Relaxed structures from a DFT study of a free-standing (001) film of 4 cation layers cut from tetragonal (P42/nmc) ZrO2; indexed on a 3.6 × 3.6 × 5.2 Å cell, in-plane lattice relaxed, with areas as cut, bare

They can include metastable forms, forms that only their symmetry keeps from distorting, and reference structures, such as a clean host or a free molecule. Many lattices were held, and may come from another functional. Learned potentials proposed many of the starting structures, and made any amorphous part.

A film (16 O and 8 Zr atoms), relaxed in r2SCAN+rVV10 with the lattice free:
24
Lattice="5.1019 0.3598 0 0.3598 5.1019 0 0 0 23.8" pbc="T T F"
O 1.299 1.299 6.986
O 4.03 4.03 6.986
Zr 5.217 2.847 8.039
Zr 2.846 5.218 8.039
O 3.853 1.482 8.86
O 1.482 3.853 8.86
O 1.319 1.32 9.654
O 4.05 4.051 9.654
Zr 2.656 2.656 10.508
Zr 5.387 5.387 10.508
O 4.222 1.852 11.508
O 1.851 4.223 11.508
O 1.672 1.672 12.292
O 4.403 4.403 12.292
Zr 5.208 2.837 13.292
Zr 2.837 5.208 13.292
O 3.872 1.501 14.146
O 1.501 3.872 14.146
O 1.303 1.304 14.94
O 4.034 4.034 14.94
Zr 2.668 2.669 15.761
Zr 5.399 5.399 15.761
O 3.854 1.483 16.814
O 1.483 3.854 16.814
